Relaxed structures from a DFT study of Mn on Fe's site at the 1/2⟨111⟩ edge dislocation in Fe (Im-3m)

They can include metastable forms and reference structures, such as a clean host or a free molecule. Learned potentials proposed many of the starting structures, and made any amorphous part.

The defect in the dipole's cell (Fe413Mn, net moment 939.5 μB), relaxed in RPBE with the first 238 atoms held:
414
Lattice="28.8571 0 0 0.4601 24.302 -2.3368 0 0 7.0104" pbc="T T T"
Fe 0.606 15.337 -1.153
Fe 3.03 15.437 -1.166
Fe 10.342 15.411 -1.198
Fe 5.468 15.49 -1.177
Fe 7.91 15.481 -1.188
Fe 2.925 19.487 -1.174
Fe 5.448 19.534 -1.18
Fe 7.968 19.529 -1.183
Fe 2.821 23.474 -1.182
Fe 5.424 23.541 -1.181
Fe 8.023 23.536 -1.177
Fe 10.628 23.46 -1.176
Fe 2.915 5.142 -0.064
Fe 28.783 9.1 -0.054
Fe 2.311 9.251 -0.061
Fe 0.549 1.071 -0.01
Fe 11.109 1.099 -0.01
Fe 3.186 1.189 -0.013
Fe 5.828 1.248 -0.012
Fe 8.47 1.211 -0.008
Fe 16.495 4.833 -0.001
Fe 19.018 4.776 -0.006
Fe 21.538 4.771 -0.01
Fe 24.061 4.819 -0.016
Fe 13.961 4.927 0.011
Fe 26.592 4.905 -0.027
Fe 0.289 5.014 -0.045
Fe 11.392 5.044 0.03
Fe 5.758 5.228 -0.026
Fe 8.711 5.183 0.043
Fe 19.075 8.824 -0.002
Fe 21.517 8.815 -0.012
Fe 16.642 8.893 0.009
Fe 23.954 8.869 -0.023
Fe 14.227 9.005 0.023
Fe 26.378 8.969 -0.037
Fe 11.831 9.144 0.037
Fe 9.452 9.302 0.034
Fe 4.689 9.391 -0.038
Fe 7.072 9.419 0.002
Fe 28.705 13.234 0.001
Fe 11.911 13.28 -0.021
Fe 2.25 13.361 -0.005
Fe 4.665 13.447 -0.009
Fe 9.506 13.398 -0.017
Fe 7.088 13.461 -0.014
Fe 2.163 17.444 0.007
Fe 4.634 17.507 -0.006
Fe 7.11 17.518 -0.016
Fe 9.582 17.476 -0.026
Fe 2.012 21.458 -0.012
Fe 4.582 21.529 -0.014
Fe 7.143 21.545 -0.011
Fe 9.708 21.5 -0.01
Fe 3.989 7.301 1.024
Fe 23.175 6.814 1.149
Fe 25.643 6.891 1.134
Fe 28.095 6.998 1.107
Fe 1.65 7.131 1.064
Fe 27.935 11.119 1.145
Fe 1.472 11.263 1.141
Fe 3.871 11.389 1.146
Fe 8.722 15.464 1.146
Fe 25.834 2.881 1.157
Fe 12.964 2.98 1.162
Fe 28.434 2.996 1.153
Fe 2.218 3.128 1.152
Fe 10.323 3.118 1.163
Fe 4.911 3.227 1.159
Fe 7.631 3.224 1.157
Fe 18.226 6.809 1.169
Fe 20.7 6.785 1.16
Fe 15.76 6.883 1.184
Fe 13.311 6.99 1.209
Fe 6.277 7.383 1.156
Fe 13.477 11.117 1.171
Fe 11.085 11.263 1.173
Fe 6.279 11.443 1.156
Fe 8.687 11.389 1.167
Fe 1.412 15.374 1.179
Fe 3.842 15.461 1.167
Fe 6.282 15.494 1.156
Fe 3.766 19.508 1.161
Fe 6.288 19.538 1.156
Fe 8.808 19.515 1.152
Fe 1.079 23.402 1.155
Fe 3.69 23.502 1.155
Fe 6.29 23.548 1.157
Fe 8.89 23.518 1.16
Fe 10.902 7.126 1.251
Fe 8.564 7.299 1.29
Fe 27.654 0.986 2.328
Fe 1.427 1.114 2.326
Fe 11.988 1.054 2.325
Fe 4.066 1.218 2.324
Fe 6.708 1.246 2.328
Fe 9.35 1.18 2.329
Fe 17.337 4.809 2.334
Fe 19.858 4.768 2.329
Fe 22.378 4.782 2.325
Fe 24.903 4.844 2.318
Fe 14.808 4.893 2.343
Fe 27.439 4.939 2.305
Fe 1.152 5.053 2.284
Fe 3.833 5.187 2.271
Fe 6.786 5.226 2.34
Fe 19.888 8.814 2.332
Fe 22.33 8.826 2.321
Fe 17.452 8.864 2.342
Fe 24.764 8.898 2.31
Fe 27.182 9.01 2.294
Fe 0.723 9.148 2.278
Fe 3.103 9.303 2.28
Fe 5.483 9.419 2.311
Fe 0.647 13.279 2.336
Fe 3.054 13.396 2.331
Fe 7.895 13.448 2.322
Fe 10.309 13.363 2.319
Fe 5.472 13.461 2.327
Fe 2.986 17.47 2.34
Fe 5.46 17.516 2.328
Fe 7.935 17.51 2.319
Fe 10.404 17.451 2.306
Fe 2.87 21.486 2.324
Fe 5.436 21.541 2.324
Fe 7.997 21.536 2.327
Fe 10.565 21.472 2.327
Fe 12.255 5.003 2.36
Fe 9.629 5.136 2.378
Fe 15.03 8.964 2.354
Fe 12.627 9.095 2.37
Fe 10.243 9.249 2.376
Fe 7.866 9.39 2.351
Fe 28.905 7.039 3.431
Fe 2.44 7.182 3.382
Fe 4.756 7.35 3.377
Fe 13.833 2.939 3.498
Fe 26.697 2.917 3.492
Fe 0.451 3.039 3.488
Fe 11.209 3.071 3.5
Fe 3.111 3.171 3.49
Fe 5.817 3.244 3.495
Fe 8.532 3.199 3.496
Fe 19.05 6.795 3.502
Fe 21.525 6.789 3.493
Fe 23.999 6.835 3.481
Fe 16.581 6.854 3.515
Fe 26.463 6.924 3.462
Fe 14.125 6.951 3.536
Fe 26.337 11.027 3.485
Fe 14.275 11.069 3.506
Fe 11.882 11.214 3.51
Fe 28.733 11.167 3.479
Fe 2.27 11.309 3.478
Fe 4.673 11.418 3.485
Fe 7.082 11.437 3.497
Fe 9.487 11.352 3.507
Fe 2.22 15.408 3.512
Fe 9.533 15.44 3.479
Fe 4.654 15.479 3.5
Fe 7.096 15.491 3.49
Fe 2.083 19.462 3.503
Fe 4.607 19.524 3.496
Fe 7.127 19.537 3.492
Fe 9.649 19.496 3.487
Fe 1.951 23.44 3.492
Fe 4.557 23.525 3.493
Fe 7.157 23.547 3.496
Fe 9.758 23.492 3.498
Fe 11.698 7.077 3.571
Fe 9.333 7.237 3.621
Fe 7.034 7.377 3.561
Fe 28.29 4.976 4.635
Fe 2.024 5.096 4.615
Fe 4.773 5.219 4.62
Fe 25.572 8.932 4.641
Fe 27.984 9.053 4.625
Fe 1.518 9.198 4.612
Fe 3.895 9.351 4.624
Fe 28.53 1.028 4.664
Fe 10.23 1.141 4.664
Fe 2.307 1.154 4.661
Fe 4.947 1.239 4.66
Fe 7.589 1.234 4.666
Fe 18.177 4.79 4.668
Fe 20.698 4.767 4.664
Fe 23.219 4.798 4.66
Fe 15.652 4.861 4.676
Fe 25.747 4.873 4.651
Fe 13.11 4.964 4.69
Fe 10.52 5.088 4.71
Fe 7.771 5.216 4.704
Fe 18.263 8.841 4.675
Fe 20.703 8.811 4.664
Fe 23.143 8.844 4.654
Fe 15.835 8.926 4.686
Fe 13.426 9.048 4.701
Fe 11.036 9.196 4.713
Fe 6.278 9.429 4.661
Fe 8.66 9.35 4.698
Fe 1.448 13.322 4.671
Fe 11.11 13.323 4.654
Fe 3.859 13.425 4.666
Fe 8.701 13.426 4.658
Fe 6.28 13.466 4.662
Fe 1.342 17.415 4.688
Fe 3.81 17.491 4.672
Fe 6.285 17.52 4.662
Fe 8.759 17.496 4.652
Fe 1.152 21.425 4.664
Fe 3.726 21.51 4.661
Fe 6.29 21.546 4.662
Fe 8.852 21.521 4.665
Fe 3.219 7.24 5.703
Fe 12.089 3.024 5.836
Fe 27.563 2.955 5.827
Fe 1.332 3.083 5.825
Fe 4.009 3.205 5.829
Fe 6.725 3.243 5.831
Fe 9.43 3.163 5.835
Fe 17.403 6.829 5.847
Fe 19.875 6.787 5.836
Fe 22.351 6.799 5.826
Fe 24.822 6.861 5.813
Fe 27.28 6.96 5.791
Fe 0.853 7.084 5.754
Fe 5.519 7.377 5.761
Fe 27.137 11.072 5.82
Fe 0.674 11.216 5.814
Fe 12.679 11.165 5.846
Fe 10.287 11.309 5.845
Fe 3.07 11.352 5.816
Fe 5.476 11.437 5.826
Fe 7.885 11.418 5.837
Fe 14.941 6.915 5.864
Fe 12.502 7.032 5.894
Fe 10.112 7.178 5.942
Fe 7.797 7.349 5.946
Fe 19.906 14.886 -1.191
Fe 17.526 14.993 -1.221
Fe 15.149 15.157 -1.226
Fe 12.755 15.299 -1.212
Fe 18.27 19.12 -1.232
Fe 15.592 19.258 -1.224
Fe 0.397 19.401 -1.162
Fe 13.025 19.377 -1.202
Fe 10.49 19.473 -1.189
Fe 18.52 23.094 -1.178
Fe 21.166 23.051 -1.179
Fe 23.807 23.118 -1.177
Fe 15.882 23.201 -1.18
Fe 26.441 23.238 -1.18
Fe 13.249 23.339 -1.176
Fe 29.065 23.363 -1.181
Fe 22.292 14.918 -1.142
Fe 24.67 15.061 -1.125
Fe 27.057 15.208 -1.135
Fe 21.346 19.057 -1.114
Fe 24.105 19.168 -1.122
Fe 26.708 19.292 -1.141
Fe 19.177 16.948 -0.12
Fe 16.866 17.123 -0.129
Fe 14.478 17.27 -0.077
Fe 16.361 0.842 -0.015
Fe 18.966 0.769 -0.012
Fe 21.564 0.764 -0.01
Fe 24.167 0.834 -0.008
Fe 26.781 0.945 -0.009
Fe 13.742 0.963 -0.014
Fe 19.099 12.882 -0.013
Fe 21.509 12.868 -0.003
Fe 16.696 12.99 -0.024
Fe 23.915 12.957 0.007
Fe 14.304 13.136 -0.025
Fe 26.31 13.092 0.007
Fe 28.561 17.346 0.03
Fe 12.041 17.389 -0.045
Fe 20.278 21.043 -0.009
Fe 17.567 21.132 -0.011
Fe 22.994 21.1 -0.009
Fe 25.667 21.228 -0.003
Fe 14.901 21.277 -0.015
Fe 12.289 21.405 -0.013
Fe 28.284 21.352 -0.005
Fe 21.447 16.925 0.082
Fe 23.75 17.079 0.119
Fe 26.128 17.224 0.066
Fe 18.321 14.946 1.121
Fe 15.943 15.104 1.108
Fe 13.555 15.254 1.119
Fe 11.148 15.378 1.134
Fe 19.185 19.071 1.097
Fe 16.463 19.209 1.111
Fe 13.874 19.339 1.128
Fe 11.333 19.444 1.144
Fe 18.134 2.784 1.157
Fe 20.697 2.758 1.159
Fe 23.261 2.798 1.159
Fe 15.562 2.864 1.159
Fe 20.705 10.838 1.161
Fe 18.284 10.876 1.165
Fe 23.126 10.881 1.156
Fe 15.874 10.979 1.168
Fe 25.536 10.985 1.151
Fe 20.705 14.878 1.168
Fe 23.087 14.959 1.202
Fe 25.464 15.113 1.21
Fe 27.857 15.253 1.195
Fe 22.285 19.092 1.215
Fe 24.983 19.215 1.211
Fe 27.559 19.33 1.188
Fe 1.241 19.432 1.17
Fe 19.403 23.062 1.156
Fe 22.049 23.072 1.156
Fe 16.761 23.158 1.156
Fe 24.685 23.154 1.16
Fe 14.125 23.294 1.16
Fe 27.316 23.28 1.157
Fe 11.5 23.423 1.161
Fe 17.629 17.046 2.19
Fe 15.274 17.223 2.247
Fe 17.228 0.814 2.325
Fe 19.832 0.756 2.325
Fe 22.433 0.785 2.325
Fe 14.616 0.92 2.323
Fe 25.037 0.867 2.329
Fe 17.496 12.949 2.315
Fe 19.903 12.867 2.328
Fe 22.311 12.89 2.339
Fe 24.714 12.999 2.345
Fe 15.101 13.087 2.311
Fe 27.107 13.14 2.342
Fe 12.709 13.234 2.314
Fe 19.911 16.938 2.279
Fe 12.855 17.353 2.284
Fe 18.473 21.1 2.323
Fe 21.195 21.073 2.316
Fe 23.886 21.135 2.335
Fe 15.789 21.227 2.322
Fe 26.544 21.272 2.334
Fe 13.157 21.365 2.323
Fe 29.149 21.39 2.33
Fe 24.533 17.131 2.437
Fe 26.936 17.267 2.388
Fe 0.523 17.381 2.358
Fe 22.208 16.96 2.456
Fe 16.735 15.047 3.447
Fe 17.367 19.151 3.432
Fe 16.42 2.833 3.495
Fe 18.989 2.768 3.494
Fe 21.551 2.765 3.497
Fe 24.117 2.821 3.496
Fe 21.513 10.845 3.496
Fe 16.676 10.939 3.503
Fe 19.09 10.855 3.5
Fe 23.931 10.911 3.492
Fe 19.114 14.915 3.468
Fe 21.497 14.897 3.522
Fe 23.878 15.007 3.545
Fe 14.353 15.206 3.452
Fe 26.259 15.161 3.543
Fe 11.952 15.34 3.467
Fe 28.659 15.296 3.527
Mn 20.258 19.073 3.501
Fe 14.725 19.3 3.459
Fe 25.854 19.254 3.539
Fe 12.176 19.413 3.477
Fe 28.41 19.366 3.517
Fe 17.645 23.117 3.491
Fe 20.285 23.051 3.493
Fe 22.923 23.084 3.498
Fe 15.005 23.246 3.495
Fe 25.562 23.195 3.496
Fe 28.191 23.321 3.493
Fe 12.374 23.382 3.498
Fe 23.198 19.114 3.565
Fe 18.411 16.994 4.529
Fe 15.898 13.037 4.649
Fe 13.507 13.186 4.65
Fe 16.078 17.175 4.565
Fe 13.668 17.312 4.61
Fe 11.222 17.422 4.637
Fe 18.1 0.784 4.66
Fe 20.698 0.759 4.662
Fe 23.298 0.804 4.666
Fe 15.49 0.879 4.659
Fe 25.908 0.905 4.666
Fe 12.866 1.008 4.661
Fe 18.297 12.911 4.655
Fe 20.704 12.862 4.667
Fe 23.113 12.921 4.679
Fe 25.512 13.045 4.682
Fe 27.906 13.188 4.677
Fe 20.713 16.93 4.682
Fe 27.748 17.308 4.713
Fe 19.362 21.089 4.676
Fe 22.086 21.074 4.667
Fe 16.677 21.176 4.657
Fe 24.777 21.181 4.67
Fe 14.026 21.324 4.659
Fe 27.415 21.312 4.67
Fe 11.426 21.441 4.662
Fe 22.989 17.007 4.805
Fe 25.335 17.178 4.754
Fe 17.279 2.804 5.83
Fe 19.843 2.76 5.832
Fe 22.405 2.777 5.834
Fe 24.975 2.849 5.832
Fe 14.699 2.899 5.834
Fe 19.897 10.842 5.835
Fe 17.479 10.904 5.839
Fe 22.32 10.859 5.831
Fe 24.735 10.946 5.827
Fe 15.073 11.022 5.842

The defect in the dipole's cell (Fe413Mn, net moment 941.9 μB), relaxed in RPBE with the first 234 atoms held:
414
Lattice="28.8571 0 0 0.4601 24.302 -2.3368 0 0 7.0104" pbc="T T T"
Fe 3.03 15.437 -1.166
Fe 10.342 15.411 -1.198
Fe 5.468 15.49 -1.177
Fe 7.91 15.481 -1.188
Fe 2.925 19.487 -1.174
Fe 5.448 19.534 -1.18
Fe 7.968 19.529 -1.183
Fe 10.491 19.472 -1.189
Fe 26.437 23.235 -1.18
Fe 13.246 23.34 -1.177
Fe 29.063 23.362 -1.181
Fe 2.821 23.474 -1.182
Fe 5.424 23.541 -1.181
Fe 8.023 23.536 -1.177
Fe 10.628 23.46 -1.176
Fe 2.915 5.142 -0.064
Fe 28.783 9.1 -0.054
Fe 2.311 9.251 -0.061
Fe 16.358 0.844 -0.014
Fe 18.963 0.768 -0.012
Fe 21.562 0.764 -0.009
Fe 24.165 0.832 -0.008
Fe 26.78 0.944 -0.008
Fe 13.74 0.964 -0.013
Fe 0.549 1.071 -0.01
Fe 11.109 1.099 -0.01
Fe 3.186 1.189 -0.013
Fe 5.828 1.248 -0.012
Fe 8.47 1.211 -0.008
Fe 16.495 4.833 -0.001
Fe 19.018 4.776 -0.006
Fe 21.538 4.771 -0.01
Fe 24.061 4.819 -0.016
Fe 13.961 4.927 0.011
Fe 26.592 4.905 -0.027
Fe 0.289 5.014 -0.045
Fe 11.392 5.044 0.03
Fe 5.758 5.228 -0.026
Fe 8.711 5.183 0.043
Fe 11.831 9.144 0.037
Fe 9.452 9.302 0.034
Fe 4.689 9.391 -0.038
Fe 7.072 9.419 0.002
Fe 2.25 13.361 -0.005
Fe 4.665 13.447 -0.009
Fe 9.506 13.398 -0.017
Fe 7.088 13.461 -0.014
Fe 2.163 17.444 0.007
Fe 4.634 17.507 -0.006
Fe 7.11 17.518 -0.016
Fe 9.582 17.476 -0.026
Fe 28.28 21.35 -0.007
Fe 12.287 21.405 -0.013
Fe 2.012 21.458 -0.012
Fe 4.582 21.529 -0.014
Fe 7.143 21.545 -0.011
Fe 9.708 21.5 -0.01
Fe 3.989 7.301 1.024
Fe 28.095 6.998 1.107
Fe 1.65 7.131 1.064
Fe 1.472 11.263 1.141
Fe 3.871 11.389 1.146
Fe 8.722 15.464 1.146
Fe 11.333 19.443 1.145
Fe 18.134 2.784 1.157
Fe 20.696 2.759 1.159
Fe 23.259 2.795 1.161
Fe 15.561 2.864 1.159
Fe 25.834 2.881 1.157
Fe 12.964 2.98 1.162
Fe 28.434 2.996 1.153
Fe 2.218 3.128 1.152
Fe 10.323 3.118 1.163
Fe 4.911 3.227 1.159
Fe 7.631 3.224 1.157
Fe 13.311 6.99 1.209
Fe 6.277 7.383 1.156
Fe 11.085 11.263 1.173
Fe 6.279 11.443 1.156
Fe 8.687 11.389 1.167
Fe 3.842 15.461 1.167
Fe 6.282 15.494 1.156
Fe 1.239 19.433 1.169
Fe 3.766 19.508 1.161
Fe 6.288 19.538 1.156
Fe 8.808 19.515 1.152
Fe 14.122 23.295 1.16
Fe 27.313 23.277 1.156
Fe 1.079 23.402 1.155
Fe 11.499 23.423 1.161
Fe 3.69 23.502 1.155
Fe 6.29 23.548 1.157
Fe 8.89 23.518 1.16
Fe 10.902 7.126 1.251
Fe 8.564 7.299 1.29
Fe 17.228 0.813 2.323
Fe 19.829 0.758 2.326
Fe 22.429 0.78 2.329
Fe 14.614 0.921 2.323
Fe 25.035 0.866 2.329
Fe 27.654 0.986 2.328
Fe 1.427 1.114 2.326
Fe 11.988 1.054 2.325
Fe 4.066 1.218 2.324
Fe 6.708 1.246 2.328
Fe 9.35 1.18 2.329
Fe 17.337 4.809 2.334
Fe 19.858 4.768 2.329
Fe 22.378 4.782 2.325
Fe 24.903 4.844 2.318
Fe 14.808 4.893 2.343
Fe 27.439 4.939 2.305
Fe 1.152 5.053 2.284
Fe 3.833 5.187 2.271
Fe 6.786 5.226 2.34
Fe 0.723 9.148 2.278
Fe 3.103 9.303 2.28
Fe 5.483 9.419 2.311
Fe 3.054 13.396 2.331
Fe 7.895 13.448 2.322
Fe 10.309 13.363 2.319
Fe 5.472 13.461 2.327
Fe 2.986 17.47 2.34
Fe 5.46 17.516 2.328
Fe 7.935 17.51 2.319
Fe 10.404 17.451 2.306
Fe 13.153 21.365 2.323
Fe 29.146 21.389 2.329
Fe 2.87 21.486 2.324
Fe 5.436 21.541 2.324
Fe 7.997 21.536 2.327
Fe 10.565 21.472 2.327
Fe 12.255 5.003 2.36
Fe 9.629 5.136 2.378
Fe 12.627 9.095 2.37
Fe 10.243 9.249 2.376
Fe 7.866 9.39 2.351
Fe 28.905 7.039 3.431
Fe 2.44 7.182 3.382
Fe 4.756 7.35 3.377
Fe 16.42 2.832 3.494
Fe 18.988 2.769 3.494
Fe 21.55 2.764 3.497
Fe 24.116 2.819 3.496
Fe 13.833 2.939 3.498
Fe 26.697 2.917 3.492
Fe 0.451 3.039 3.488
Fe 11.209 3.071 3.5
Fe 3.111 3.171 3.49
Fe 5.817 3.244 3.495
Fe 8.532 3.199 3.496
Fe 14.125 6.951 3.536
Fe 2.27 11.309 3.478
Fe 4.673 11.418 3.485
Fe 7.082 11.437 3.497
Fe 9.487 11.352 3.507
Fe 2.22 15.408 3.512
Fe 9.533 15.44 3.479
Fe 4.654 15.479 3.5
Fe 7.096 15.491 3.49
Fe 2.083 19.462 3.503
Fe 4.607 19.524 3.496
Fe 7.127 19.537 3.492
Fe 9.649 19.496 3.487
Fe 14.999 23.25 3.496
Fe 28.189 23.32 3.493
Fe 1.951 23.44 3.492
Fe 12.372 23.383 3.498
Fe 4.557 23.525 3.493
Fe 7.157 23.547 3.496
Fe 9.758 23.492 3.498
Fe 11.698 7.077 3.571
Fe 9.333 7.237 3.621
Fe 7.034 7.377 3.561
Fe 28.29 4.976 4.635
Fe 2.024 5.096 4.615
Fe 4.773 5.219 4.62
Fe 1.518 9.198 4.612
Fe 3.895 9.351 4.624
Fe 18.096 0.787 4.66
Fe 20.696 0.757 4.663
Fe 23.297 0.803 4.665
Fe 15.487 0.881 4.66
Fe 25.907 0.903 4.666
Fe 12.864 1.009 4.661
Fe 28.53 1.028 4.664
Fe 10.23 1.141 4.664
Fe 2.307 1.154 4.661
Fe 4.947 1.239 4.66
Fe 7.589 1.234 4.666
Fe 18.177 4.79 4.668
Fe 20.698 4.767 4.664
Fe 23.219 4.798 4.66
Fe 15.652 4.861 4.676
Fe 25.747 4.873 4.651
Fe 13.11 4.964 4.69
Fe 10.52 5.088 4.71
Fe 7.771 5.216 4.704
Fe 11.036 9.196 4.713
Fe 6.278 9.429 4.661
Fe 8.66 9.35 4.698
Fe 3.859 13.425 4.666
Fe 8.701 13.426 4.658
Fe 6.28 13.466 4.662
Fe 3.81 17.491 4.672
Fe 6.285 17.52 4.662
Fe 8.759 17.496 4.652
Fe 1.152 21.425 4.664
Fe 11.425 21.441 4.663
Fe 3.726 21.51 4.661
Fe 6.29 21.546 4.662
Fe 8.852 21.521 4.665
Fe 3.219 7.24 5.703
Fe 17.278 2.805 5.83
Fe 19.842 2.76 5.832
Fe 22.404 2.776 5.834
Fe 24.974 2.848 5.832
Fe 14.699 2.899 5.833
Fe 12.089 3.024 5.836
Fe 27.563 2.955 5.827
Fe 1.332 3.083 5.825
Fe 4.009 3.205 5.829
Fe 6.725 3.243 5.831
Fe 9.43 3.163 5.835
Fe 27.28 6.96 5.791
Fe 0.853 7.084 5.754
Fe 5.519 7.377 5.761
Fe 10.287 11.309 5.845
Fe 3.07 11.352 5.816
Fe 5.476 11.437 5.826
Fe 7.885 11.418 5.837
Fe 12.502 7.032 5.894
Fe 10.112 7.178 5.942
Fe 7.797 7.349 5.946
Fe 19.906 14.886 -1.209
Fe 17.53 15.003 -1.233
Fe 15.149 15.162 -1.232
Fe 0.608 15.337 -1.152
Fe 12.756 15.3 -1.214
Fe 18.278 19.121 -1.232
Fe 21.21 19.084 -1.158
Fe 15.595 19.261 -1.221
Fe 0.395 19.401 -1.163
Fe 13.025 19.378 -1.202
Fe 18.516 23.093 -1.182
Fe 21.159 23.058 -1.178
Fe 23.8 23.117 -1.177
Fe 15.877 23.206 -1.179
Fe 22.292 14.914 -1.124
Fe 24.672 15.056 -1.119
Fe 27.06 15.208 -1.131
Fe 24.07 19.167 -1.126
Fe 26.698 19.294 -1.143
Fe 19.191 16.95 -0.128
Fe 16.875 17.129 -0.128
Fe 14.482 17.274 -0.077
Fe 19.075 8.823 -0.001
Fe 21.517 8.811 -0.013
Fe 16.642 8.892 0.009
Fe 23.956 8.868 -0.024
Fe 14.227 9.005 0.022
Fe 26.379 8.969 -0.036
Fe 19.106 12.893 -0.015
Fe 21.515 12.851 -0.011
Fe 16.701 12.996 -0.029
Fe 23.916 12.957 0.011
Fe 14.305 13.139 -0.028
Fe 26.314 13.091 0.009
Fe 28.707 13.234 0.002
Fe 11.91 13.28 -0.022
Fe 28.564 17.348 0.031
Fe 12.042 17.389 -0.045
Fe 17.557 21.142 -0.015
Fe 20.259 21.065 -0.008
Fe 22.976 21.101 -0.008
Fe 25.655 21.224 -0.004
Fe 14.898 21.28 -0.016
Fe 21.48 16.935 0.06
Fe 23.771 17.069 0.124
Fe 26.137 17.226 0.069
Fe 23.176 6.814 1.149
Fe 25.644 6.89 1.133
Fe 27.936 11.119 1.146
Fe 18.31 14.958 1.108
Fe 15.94 15.112 1.102
Fe 13.55 15.257 1.117
Fe 11.147 15.378 1.134
Fe 19.218 19.083 1.122
Fe 16.466 19.217 1.11
Fe 13.875 19.341 1.128
Fe 18.226 6.808 1.169
Fe 20.7 6.783 1.16
Fe 15.76 6.882 1.184
Fe 20.705 10.838 1.159
Fe 18.284 10.881 1.161
Fe 23.126 10.884 1.158
Fe 15.874 10.982 1.166
Fe 25.537 10.985 1.152
Fe 13.476 11.117 1.17
Mn 20.707 14.86 1.16
Fe 23.104 14.96 1.212
Fe 25.475 15.112 1.215
Fe 27.867 15.254 1.198
Fe 1.415 15.374 1.18
Fe 22.216 19.082 1.198
Fe 24.963 19.212 1.207
Fe 27.554 19.331 1.187
Fe 19.397 23.072 1.155
Fe 22.04 23.068 1.16
Fe 16.757 23.163 1.156
Fe 24.68 23.152 1.159
Fe 17.644 17.068 2.193
Fe 15.281 17.23 2.246
Fe 19.888 8.81 2.332
Fe 22.331 8.826 2.32
Fe 17.451 8.863 2.342
Fe 24.765 8.898 2.309
Fe 27.183 9.01 2.294
Fe 19.896 12.85 2.33
Fe 22.305 12.895 2.334
Fe 17.496 12.954 2.308
Fe 24.711 12.999 2.348
Fe 15.099 13.089 2.308
Fe 27.109 13.14 2.344
Fe 12.708 13.234 2.313
Fe 0.649 13.279 2.336
Fe 19.933 16.935 2.264
Fe 12.858 17.354 2.283
Fe 18.457 21.105 2.325
Fe 21.174 21.064 2.324
Fe 23.876 21.136 2.331
Fe 15.778 21.234 2.321
Fe 26.535 21.268 2.333
Fe 15.029 8.963 2.354
Fe 22.223 16.952 2.449
Fe 24.541 17.127 2.444
Fe 26.938 17.268 2.392
Fe 0.524 17.383 2.359
Fe 19.121 14.912 3.444
Fe 16.742 15.055 3.437
Fe 14.355 15.21 3.447
Fe 17.361 19.17 3.443
Fe 19.05 6.793 3.503
Fe 21.526 6.787 3.493
Fe 24.001 6.834 3.481
Fe 16.58 6.853 3.516
Fe 26.463 6.924 3.463
Fe 19.085 10.849 3.503
Fe 21.513 10.847 3.491
Fe 16.673 10.94 3.502
Fe 23.931 10.912 3.491
Fe 26.338 11.028 3.487
Fe 14.273 11.069 3.506
Fe 11.881 11.214 3.51
Fe 28.734 11.167 3.48
Fe 21.508 14.887 3.529
Fe 26.266 15.161 3.549
Fe 11.953 15.341 3.466
Fe 28.661 15.297 3.529
Fe 20.229 19.085 3.478
Fe 14.73 19.303 3.46
Fe 25.834 19.254 3.538
Fe 12.177 19.412 3.478
Fe 28.404 19.367 3.517
Fe 17.636 23.125 3.492
Fe 20.278 23.059 3.493
Fe 22.921 23.087 3.497
Fe 25.559 23.193 3.495
Fe 23.883 15.005 3.552
Fe 23.155 19.119 3.55
Fe 18.42 17 4.528
Fe 25.574 8.931 4.641
Fe 27.984 9.053 4.625
Fe 15.899 13.042 4.643
Fe 13.507 13.187 4.648
Fe 16.082 17.179 4.564
Fe 13.672 17.315 4.61
Fe 11.224 17.422 4.636
Fe 18.261 8.836 4.679
Fe 20.703 8.808 4.665
Fe 23.146 8.839 4.65
Fe 15.834 8.926 4.687
Fe 13.425 9.048 4.701
Fe 18.301 12.92 4.651
Fe 20.706 12.862 4.665
Fe 23.111 12.923 4.678
Fe 25.514 13.044 4.685
Fe 27.908 13.187 4.678
Fe 1.449 13.322 4.671
Fe 11.11 13.323 4.654
Fe 20.706 16.919 4.667
Fe 27.748 17.309 4.716
Fe 1.343 17.415 4.688
Fe 19.356 21.08 4.663
Fe 22.077 21.077 4.663
Fe 16.665 21.186 4.658
Fe 24.768 21.179 4.669
Fe 14.023 21.325 4.658
Fe 27.41 21.311 4.668
Fe 22.994 17.002 4.801
Fe 25.335 17.176 4.763
Fe 17.402 6.827 5.848
Fe 19.875 6.785 5.837
Fe 22.351 6.797 5.826
Fe 24.823 6.861 5.813
Fe 19.897 10.846 5.838
Fe 17.479 10.908 5.838
Fe 22.324 10.851 5.826
Fe 24.738 10.944 5.827
Fe 15.073 11.024 5.841
Fe 27.138 11.072 5.822
Fe 0.675 11.216 5.815
Fe 12.679 11.165 5.846
Fe 14.941 6.915 5.865
